Relaxed structures from a DFT study of interstitial Si in SiO2 (P3221)

They can include metastable forms and reference structures, such as a clean host or a free molecule. Learned potentials proposed many of the starting structures, and made any amorphous part.

A periodic cell (O96Si49, charge +2), relaxed in HSE06:
145
Lattice="-12.2981 4.2602 0 -2.4596 -12.7805 0 7.3788 4.2602 10.8321" pbc="T T T"
Si -6.063 -10.603 0.041
Si -8.466 -6.426 0.116
Si -13.053 -6.551 0.303
O -6.985 -6.047 0.592
O -2.239 -5.974 0.554
O -4.613 -1.852 0.62
O -11.965 2.441 0.603
O -6.989 2.541 0.608
O -4.605 -10.314 0.66
O -9.703 -1.976 0.727
O -12.295 -2.909 0.846
O -2.101 -10.756 1.141
O -11.813 -7.1 1.1
O -7.134 -2.43 1.088
O -9.457 1.814 1.07
O -4.572 -6.763 1.174
O -2.134 -2.562 1.158
O -4.588 1.665 1.21
O -9.266 -6.921 1.426
Si -10.874 2.141 1.745
Si -3.579 -10.736 1.815
Si -6.03 -6.521 1.813
Si -1.328 -6.483 1.755
Si -8.524 -2.282 1.847
Si -3.589 -2.28 1.79
Si -6.045 2 1.806
Si -10.67 -6.825 2.196
O -6.538 -7.906 2.43
O -1.511 0.618 2.446
O -6.678 0.665 2.439
O -1.808 -7.783 2.517
O -8.917 -3.666 2.541
O -4.103 -3.627 2.506
O -0.723 -5.337 2.642
O -11.294 0.84 2.588
O -10.755 3.446 2.674
O -10.85 -5.353 2.842
O -8.553 -1.082 2.902
O -3.477 -1.099 2.879
O -3.581 -9.633 2.993
O -5.99 -5.387 2.952
O -5.932 3.114 2.964
O -8.51 4.82 3.28
Si -7.453 -8.529 3.599
Si -9.931 -4.277 3.637
Si -5.084 -4.241 3.628
Si 0.008 -4.206 3.558
Si -7.609 0.041 3.588
Si -2.499 -0.021 3.562
Si -2.713 -8.482 3.689
Si -9.968 4.304 3.777
O -1.096 -3.227 4.187
O -10.879 -3.123 4.229
O -6.053 -3.11 4.239
O -3.41 1.125 4.228
O 1.368 1.268 4.191
O -8.356 -7.382 4.272
O -3.66 -7.358 4.323
O -8.556 1.152 4.266
O 0.828 -4.909 4.739
O -1.603 -0.708 4.718
O -6.675 -0.619 4.721
O -4.026 3.637 4.733
O -1.742 -9.082 4.822
O -9.088 -4.94 4.823
O -4.179 -4.851 4.816
O 2.666 -0.823 5.068
Si 1.329 -6.28 5.413
Si -1.154 -2.113 5.359
Si -6.125 -1.973 5.382
Si -3.611 2.227 5.375
Si 1.259 2.302 5.428
Si -8.532 -6.311 5.456
Si -3.664 -6.222 5.477
Si -8.711 2.198 5.481
O -7.244 2.751 5.896
O -2.172 -6.014 6.043
O -4.65 -1.709 5.995
O 0.276 -1.949 6.065
O -9.54 -1.768 6.105
O 2.714 2.516 6.076
O -7.115 -6.017 6.152
O -2.256 2.424 6.216
O -4.782 1.751 6.383
O 0.289 -6.773 6.533
O -2.213 -2.587 6.481
O -7.072 -2.455 6.595
O 0.242 1.726 6.555
O -7.121 5.932 6.554
O -4.628 -6.693 6.677
O 2.757 -2.706 6.716
Si -6.226 2.121 6.968
Si -3.669 -2.346 7.092
Si -1.164 -6.555 7.184
Si 3.738 1.985 7.209
Si -6.098 -6.503 7.295
Si 1.273 -2.355 7.268
Si -8.52 -2.244 7.262
Si -1.161 1.978 7.292
O -6.95 0.761 7.44
O -4.259 -3.696 7.717
O -1.682 -7.967 7.765
O -9.008 -3.623 7.916
O 3.187 0.622 7.861
O -4.113 4.855 7.9
O 0.733 -3.693 7.966
O -1.68 0.621 8.047
O -6.053 3.095 8.249
O -3.523 -1.29 8.338
O 1.312 -1.144 8.341
O -1.104 -5.497 8.401
O 3.874 -5.385 8.444
O 3.869 3.108 8.351
O -6.076 -5.404 8.482
O -1.053 3.074 8.461
Si -7.718 0.273 8.754
Si 2.343 -8.557 9.033
Si -5.047 -4.28 8.994
Si -2.529 -0.267 9.031
Si 2.212 0.024 8.989
Si -5.12 4.195 8.95
Si -0.083 4.25 9
Si -0.185 -4.372 9.092
O 3.613 -2.966 9.524
O 1.266 1.17 9.609
O -1.01 5.39 9.637
O 1.399 -7.45 9.71
O -5.846 -3.062 9.738
O -5.998 5.279 9.716
O -1.137 -3.257 9.775
O -6.47 0.186 9.811
O -3.742 0.709 9.831
O -4.001 -4.887 10.046
O -4.201 3.394 10.063
O 0.76 -4.974 10.241
O 3.111 -0.53 10.218
O 5.737 3.557 10.164
O 0.886 3.687 10.157
O -1.772 -0.827 10.311
Si -5.157 -0.058 10.616
Si 3.647 -1.93 10.767
Si -3.668 2.127 10.795
Si 6.245 2.192 10.83
Si 1.312 2.273 10.789
Si -1.045 6.541 10.759

A periodic cell (O96Si49, charge +1, net moment 1 μB), relaxed in HSE06:
145
Lattice="-12.2981 4.2602 0 -2.4596 -12.7805 0 7.3788 4.2602 10.8321" pbc="T T T"
Si -10.93 -1.988 0.037
Si -8.534 2.19 0.071
O -2.144 -6.226 0.349
O -4.535 -10.286 0.53
O -12.038 2.783 0.494
O -7.047 -6.071 0.633
O -11.955 -5.953 0.63
O -4.558 -1.955 0.587
O -9.48 -1.742 0.692
O -7.118 2.375 0.792
O -2.102 -11.002 1.136
O -9.521 -6.819 1.109
O -4.577 -6.78 1.12
O -7.045 -2.703 1.065
O -4.543 1.929 1.12
O -11.995 -2.357 1.201
O -9.652 1.754 1.164
O -2.027 -2.625 1.415
Si -1.231 -6.476 1.648
Si -3.565 -10.724 1.741
Si -11.092 2.19 1.678
Si -10.958 -6.52 1.769
Si -6.023 -6.532 1.785
Si -8.428 -2.281 1.796
Si -3.674 -2.225 1.875
Si -5.96 2.036 1.858
O 0.331 -3.404 2.083
O -11.547 -7.881 2.396
O -1.646 0.704 2.44
O -6.521 -7.884 2.491
O -1.65 -7.763 2.493
O -9.041 -3.567 2.526
O -1.497 -5.147 2.568
O -4.022 -3.594 2.609
Si -1.167 -3.605 2.625
O -6.195 0.609 2.562
O -3.517 -9.57 2.861
O -10.831 -5.434 2.945
O -5.922 -5.379 2.909
O -8.064 -1.132 2.853
O -3.544 -0.995 2.867
O 1.26 -1.022 2.874
O -5.957 3.182 2.988
Si -7.49 -8.46 3.643
Si -2.603 -8.467 3.59
Si -9.981 -4.26 3.632
Si -7.223 -0.014 3.626
Si -2.618 0.135 3.586
Si -10.02 4.293 3.559
Si -5.043 -4.291 3.678
Si -10.558 0.026 3.924
O -1.427 -2.95 4.037
O 1.348 1.145 4.243
O -8.147 1.173 4.204
O -3.561 1.264 4.214
O -3.57 -7.38 4.269
O -8.434 -7.31 4.25
O -11.028 -3.235 4.293
O -5.993 -3.146 4.266
O -1.69 -9.134 4.734
O -9.08 3.594 4.661
O -9.029 -4.832 4.802
O -1.753 -0.521 4.779
O -4.137 3.722 4.846
O -4.147 -4.915 4.853
O -6.496 -0.671 4.896
O 0.723 -5.007 5.005
Si -1.244 -1.95 5.321
Si -8.493 2.264 5.345
Si -8.51 -6.214 5.431
Si -3.641 2.316 5.444
Si 1.278 2.271 5.393
Si 1.239 -6.455 5.521
Si -3.621 -6.31 5.471
Si -6.051 -2.094 5.49
O 0.27 -1.844 5.836
O 2.751 2.484 6
O -2.165 -6.09 6.108
O -7.055 -5.977 6.079
O -9.567 -2.049 6.127
O -4.601 -1.874 6.132
O -2.195 2.51 6.114
O -7.138 2.611 6.139
O 2.729 -2.598 6.395
O -2.129 -2.496 6.543
O -4.676 1.765 6.549
O -4.631 -6.821 6.618
O -7.064 -2.664 6.6
O 0.277 1.789 6.563
O -7.064 6.074 6.585
O 0.258 -6.967 6.681
Si 1.27 -2.309 7.024
Si -6.077 -6.507 7.245
Si -6.114 2.009 7.23
Si -1.17 1.984 7.243
Si 3.747 1.999 7.165
Si -1.183 -6.592 7.285
Si -8.511 -2.454 7.268
Si -3.555 -2.309 7.272
O 0.733 -3.646 7.729
O -6.654 0.612 7.819
O 3.285 0.586 7.776
O -1.744 -7.942 7.942
O -3.999 -3.707 7.93
O -1.683 0.592 7.864
O -4.221 4.93 7.891
O -8.969 -3.806 8.031
O 1.361 -1.147 8.143
O 3.722 3.115 8.335
O 3.87 -5.534 8.352
O -5.953 -5.401 8.41
O -1.061 -5.442 8.408
O -3.503 -1.177 8.418
O -5.985 3.075 8.436
O -1.099 3.045 8.456
Si -0.121 -4.253 8.949
Si 2.309 -0.074 8.871
Si -7.553 -0.08 8.965
Si 2.189 -8.575 9.051
Si -4.982 -4.295 9.063
Si -2.579 -0.022 9.059
Si -5.053 4.218 9.058
Si -0.162 4.177 9.107
O 1.33 -7.355 9.632
O 3.689 -3.281 9.564
O -1.048 -3.123 9.62
O 1.404 1.07 9.552
O -5.902 -3.13 9.68
O -3.5 1.106 9.754
O -6.02 5.297 9.815
O -1.091 5.291 9.795
O 3.199 -0.748 10.036
O 0.894 -4.812 10.074
O -6.58 -0.632 10.131
O -4.079 -4.947 10.23
O -1.617 -0.635 10.197
O 0.824 3.54 10.222
O -4.039 3.637 10.16
O 5.339 3.477 10.338
Si 3.711 -2.129 10.681
Si 1.363 -6.188 10.753
Si -6.017 -1.981 10.805
Si -1.12 -2.037 10.808
Si 1.328 2.115 10.765
Si 6.216 2.259 10.826
